Relaxed structures: P42/nmc ZrO2(100) on R-3m B6O(01-12)

3 cells of ZrO2(100) on 2 of B6O(01-12), with [001] along [01-1-1]; the film is strained by −0.4% and −1.4% in the plane and +0.7% along its normal. The learned potential PET-MAD placed the film on the substrate, for up to three pairs of terminations. DFT then relaxed up to 6 Å on each side of the interface, with the rest of the substrate held and the rest of the film rigid, and the same atoms of each slab alone.

The interface (120 B, 86 O and 33 Zr atoms), relaxed in r2SCAN+rVV10:
239
Lattice="5.1304 0 0 0 10.7454 0 0 0 51.2" pbc="T T F"
B 0.871 2.69 6.892
B 0.871 8.063 6.892
B 2.248 1.88 7.154
B 2.247 3.498 7.159
B 2.248 7.252 7.154
B 2.247 8.871 7.159
O 0.12 0.002 7.465
O 0.12 5.375 7.465
B 0.741 1.202 7.818
B 0.742 4.173 7.818
B 0.741 6.574 7.818
B 0.742 9.546 7.818
B 3.31 2.689 8.254
B 4.955 2.688 8.285
B 3.31 8.062 8.254
B 4.955 8.061 8.285
B 2.32 1.252 8.754
B 2.316 4.124 8.758
B 2.32 6.624 8.754
B 2.316 9.496 8.758
O 2.938 0 9.209
O 2.938 5.373 9.209
B 0.782 1.811 9.52
B 0.781 3.564 9.522
B 0.782 7.183 9.52
B 0.781 8.937 9.522
B 2.293 2.687 9.77
B 2.293 8.06 9.77
B 3.664 0.001 10.501
B 3.664 5.373 10.501
B 0.052 0.896 10.732
B 0.05 4.478 10.733
B 0.052 6.269 10.732
B 0.05 9.851 10.733
O 2.999 2.687 11.085
O 2.999 8.059 11.085
B 3.636 1.412 11.525
B 3.636 3.961 11.525
B 3.636 6.784 11.525
B 3.636 9.334 11.525
B 0.977 0 11.962
B 2.665 0 11.995
B 0.977 5.373 11.962
B 2.665 5.373 11.995
B 0.006 1.412 12.433
B 0.006 3.961 12.433
B 0.006 6.784 12.433
B 0.006 9.334 12.433
O 0.632 2.686 12.882
O 0.632 8.059 12.882
B 3.597 0.89 13.223
B 3.597 4.483 13.223
B 3.597 6.263 13.223
B 3.597 9.855 13.223
B 5.115 0 13.472
B 5.115 5.373 13.472
B 1.341 2.686 14.191
B 1.341 8.059 14.191
B 2.858 1.796 14.441
B 2.858 3.576 14.441
B 2.858 7.169 14.441
B 2.858 8.949 14.441
O 0.693 0 14.782
O 0.693 5.373 14.782
B 1.319 1.275 15.231
B 1.319 4.098 15.231
B 1.319 6.647 15.231
B 1.319 9.471 15.231
B 0.348 2.686 15.701
B 3.791 2.686 15.669
B 0.348 8.059 15.701
B 3.791 8.059 15.669
B 2.819 1.275 16.139
B 2.819 4.098 16.139
B 2.819 6.647 16.139
B 2.819 9.471 16.139
O 3.445 0 16.588
O 3.445 5.373 16.588
B 1.28 1.796 16.929
B 1.28 3.576 16.929
B 1.28 7.169 16.929
B 1.28 8.949 16.929
B 2.797 2.686 17.179
B 2.797 8.059 17.179
B 4.154 0 17.897
B 4.154 5.373 17.897
B 0.541 0.89 18.147
B 0.541 4.483 18.147
B 0.541 6.263 18.147
B 0.541 9.855 18.147
O 3.507 2.686 18.488
O 3.507 8.059 18.488
B 4.132 1.412 18.937
B 4.132 3.961 18.937
B 4.132 6.784 18.937
B 4.132 9.334 18.937
B 1.473 0 19.375
B 3.161 0 19.407
B 1.473 5.373 19.375
B 3.161 5.373 19.407
B 0.502 1.412 19.845
B 0.502 3.961 19.845
B 0.502 6.784 19.845
B 0.502 9.334 19.845
O 1.125 2.682 20.297
O 1.122 8.063 20.312
B 4.091 0.881 20.628
B 4.099 4.482 20.617
B 4.089 6.271 20.634
B 4.085 9.857 20.644
B 0.481 5.373 20.873
B 0.477 10.744 20.895
B 1.844 2.67 21.596
B 1.829 8.07 21.633
B 3.354 1.773 21.844
B 3.377 3.547 21.804
B 3.35 7.191 21.85
B 3.344 8.978 21.893
O 1.16 0.004 22.234
O 1.218 5.364 22.153
B 1.856 4.103 22.597
B 1.821 6.628 22.631
B 1.816 1.263 22.674
B 1.794 9.478 22.703
B 4.314 2.684 23.029
B 0.877 2.712 23.126
B 0.831 8.033 23.143
B 4.261 8.067 23.113
B 3.346 1.264 23.541
B 3.374 4.144 23.462
B 3.35 6.606 23.532
B 3.307 9.492 23.646
O 4.05 5.359 23.852
O 3.91 0.039 24.13
B 1.872 3.668 24.267
B 1.861 1.928 24.391
B 1.809 7.085 24.351
B 1.775 8.882 24.427
B 3.376 2.731 24.526
B 3.274 8.003 24.578
O 1.16 6.393 25.46
Zr 0.027 4.421 25.579
O 1.095 9.393 25.633
O 1.536 1.445 25.705
O 4.076 2.571 25.791
Zr 4.895 0.474 26.096
Zr 4.785 7.731 26.259
O 3.918 5.849 26.434
O 3.893 9.579 26.678
O 1.091 4.163 27.328
O 3.8 0.972 27.791
Zr 2.454 5.825 27.841
O 1.109 0.374 27.892
Zr 2.276 2.333 27.861
O 1.177 7.656 27.941
Zr 2.273 9.396 27.899
O 3.493 3.982 28.089
O 3.67 7.634 28.066
O 0.827 2.386 29.482
Zr 4.807 0.518 29.644
O 0.818 5.776 29.635
O 3.291 9.667 29.64
Zr 4.744 4.071 29.701
O 3.374 5.863 29.737
Zr 4.908 7.589 29.719
O 3.339 2.218 29.784
O 0.72 9.425 29.777
O 1.24 0.5 31.51
O 3.811 0.5 31.509
Zr 2.279 2.29 31.509
O 1.24 4.082 31.51
O 3.811 4.082 31.509
Zr 2.279 5.872 31.509
O 1.24 7.663 31.51
O 3.811 7.664 31.509
Zr 2.279 9.454 31.509
Zr 4.837 0.495 33.32
O 0.748 2.285 33.319
O 3.308 2.283 33.32
Zr 4.837 4.076 33.32
O 0.748 5.867 33.319
O 3.308 5.864 33.32
Zr 4.837 7.658 33.32
O 0.748 9.448 33.319
O 3.308 9.446 33.32
O 1.24 0.5 35.13
O 3.811 0.5 35.129
Zr 2.279 2.29 35.129
O 1.24 4.082 35.13
O 3.811 4.082 35.129
Zr 2.279 5.872 35.129
O 1.24 7.663 35.13
O 3.811 7.664 35.129
Zr 2.279 9.454 35.129
Zr 4.837 0.495 36.94
O 0.748 2.285 36.939
O 3.308 2.283 36.94
Zr 4.837 4.076 36.94
O 0.748 5.867 36.939
O 3.308 5.864 36.94
Zr 4.837 7.658 36.94
O 0.748 9.448 36.939
O 3.308 9.446 36.94
O 1.24 0.5 38.75
O 3.811 0.5 38.749
Zr 2.279 2.29 38.749
O 1.24 4.082 38.75
O 3.811 4.082 38.749
Zr 2.279 5.872 38.749
O 1.24 7.663 38.75
O 3.811 7.664 38.749
Zr 2.279 9.454 38.749
Zr 4.891 0.499 40.45
O 0.723 2.29 40.455
Zr 4.891 4.081 40.45
O 0.723 5.872 40.455
Zr 4.891 7.662 40.45
O 0.723 9.454 40.455
O 3.295 2.292 40.596
O 3.295 5.874 40.596
O 3.295 9.456 40.596
O 1.478 0.499 42.407
O 4.018 0.5 42.379
O 1.478 4.081 42.407
O 4.018 4.082 42.379
O 1.478 7.662 42.407
O 4.018 7.663 42.379
Zr 2.665 2.29 42.649
Zr 2.665 5.871 42.649
Zr 2.665 9.453 42.649
Zr 0.145 0.5 43.95
Zr 0.145 4.082 43.95
Zr 0.145 7.663 43.95
O 3.964 2.292 44.224
O 3.964 5.874 44.224
O 3.964 9.455 44.224
O 1.275 2.29 44.282
O 1.275 5.871 44.282
O 1.275 9.453 44.282

The strained slab of P42/nmc ZrO2(100) alone (66 O and 33 Zr atoms), relaxed in r2SCAN+rVV10:
99
Lattice="5.1304 0 0 0 10.7454 0 0 0 32" pbc="T T F"
O 1.304 2.265 6.861
O 3.987 2.266 6.915
O 1.304 5.847 6.862
O 3.987 5.848 6.916
O 1.304 9.429 6.862
O 3.987 9.429 6.916
Zr 0.161 0.475 7.18
Zr 0.161 4.056 7.18
Zr 0.16 7.638 7.18
Zr 2.68 2.265 8.488
Zr 2.68 5.847 8.488
Zr 2.68 9.429 8.488
O 1.482 0.474 8.734
O 4.022 0.474 8.744
O 1.482 4.056 8.735
O 4.022 4.057 8.744
O 1.482 7.638 8.734
O 4.022 7.638 8.744
O 3.33 2.266 10.533
O 3.33 5.848 10.533
O 3.33 9.43 10.533
Zr 4.922 0.474 10.668
O 0.761 2.265 10.665
Zr 4.922 4.055 10.668
O 0.761 5.847 10.665
Zr 4.922 7.637 10.668
O 0.761 9.429 10.665
O 1.269 0.475 12.379
O 3.839 0.475 12.379
Zr 2.307 2.265 12.379
O 1.269 4.056 12.379
O 3.839 4.057 12.379
Zr 2.307 5.847 12.379
O 1.269 7.638 12.379
O 3.839 7.639 12.379
Zr 2.307 9.428 12.379
Zr 4.866 0.469 14.189
O 0.777 2.26 14.188
O 3.336 2.257 14.189
Zr 4.866 4.051 14.189
O 0.777 5.841 14.188
O 3.336 5.839 14.189
Zr 4.866 7.633 14.189
O 0.777 9.423 14.188
O 3.336 9.421 14.189
O 1.269 0.475 15.999
O 3.839 0.475 15.998
Zr 2.307 2.265 15.999
O 1.269 4.056 15.999
O 3.839 4.057 15.998
Zr 2.307 5.847 15.999
O 1.269 7.638 15.999
O 3.839 7.639 15.998
Zr 2.307 9.428 15.999
Zr 4.866 0.469 17.809
O 0.777 2.26 17.808
O 3.336 2.257 17.809
Zr 4.866 4.051 17.809
O 0.777 5.841 17.808
O 3.336 5.839 17.809
Zr 4.866 7.633 17.809
O 0.777 9.423 17.808
O 3.336 9.421 17.809
O 1.269 0.475 19.619
O 3.839 0.475 19.618
Zr 2.307 2.265 19.618
O 1.269 4.056 19.619
O 3.839 4.057 19.618
Zr 2.307 5.847 19.618
O 1.269 7.638 19.619
O 3.839 7.639 19.618
Zr 2.307 9.428 19.618
Zr 4.92 0.474 21.32
O 0.751 2.265 21.324
Zr 4.92 4.056 21.32
O 0.751 5.847 21.324
Zr 4.92 7.637 21.32
O 0.751 9.429 21.324
O 3.323 2.267 21.466
O 3.323 5.849 21.466
O 3.323 9.431 21.466
O 4.046 0.475 23.249
O 4.046 4.056 23.249
O 4.046 7.638 23.249
O 1.506 0.474 23.276
O 1.506 4.056 23.276
O 1.506 7.637 23.276
Zr 2.693 2.264 23.518
Zr 2.693 5.846 23.518
Zr 2.693 9.428 23.518
Zr 0.173 0.475 24.82
Zr 0.173 4.056 24.82
Zr 0.173 7.638 24.82
O 3.993 2.267 25.093
O 3.993 5.848 25.093
O 3.993 9.43 25.093
O 1.303 2.264 25.152
O 1.303 5.846 25.152
O 1.303 9.428 25.152
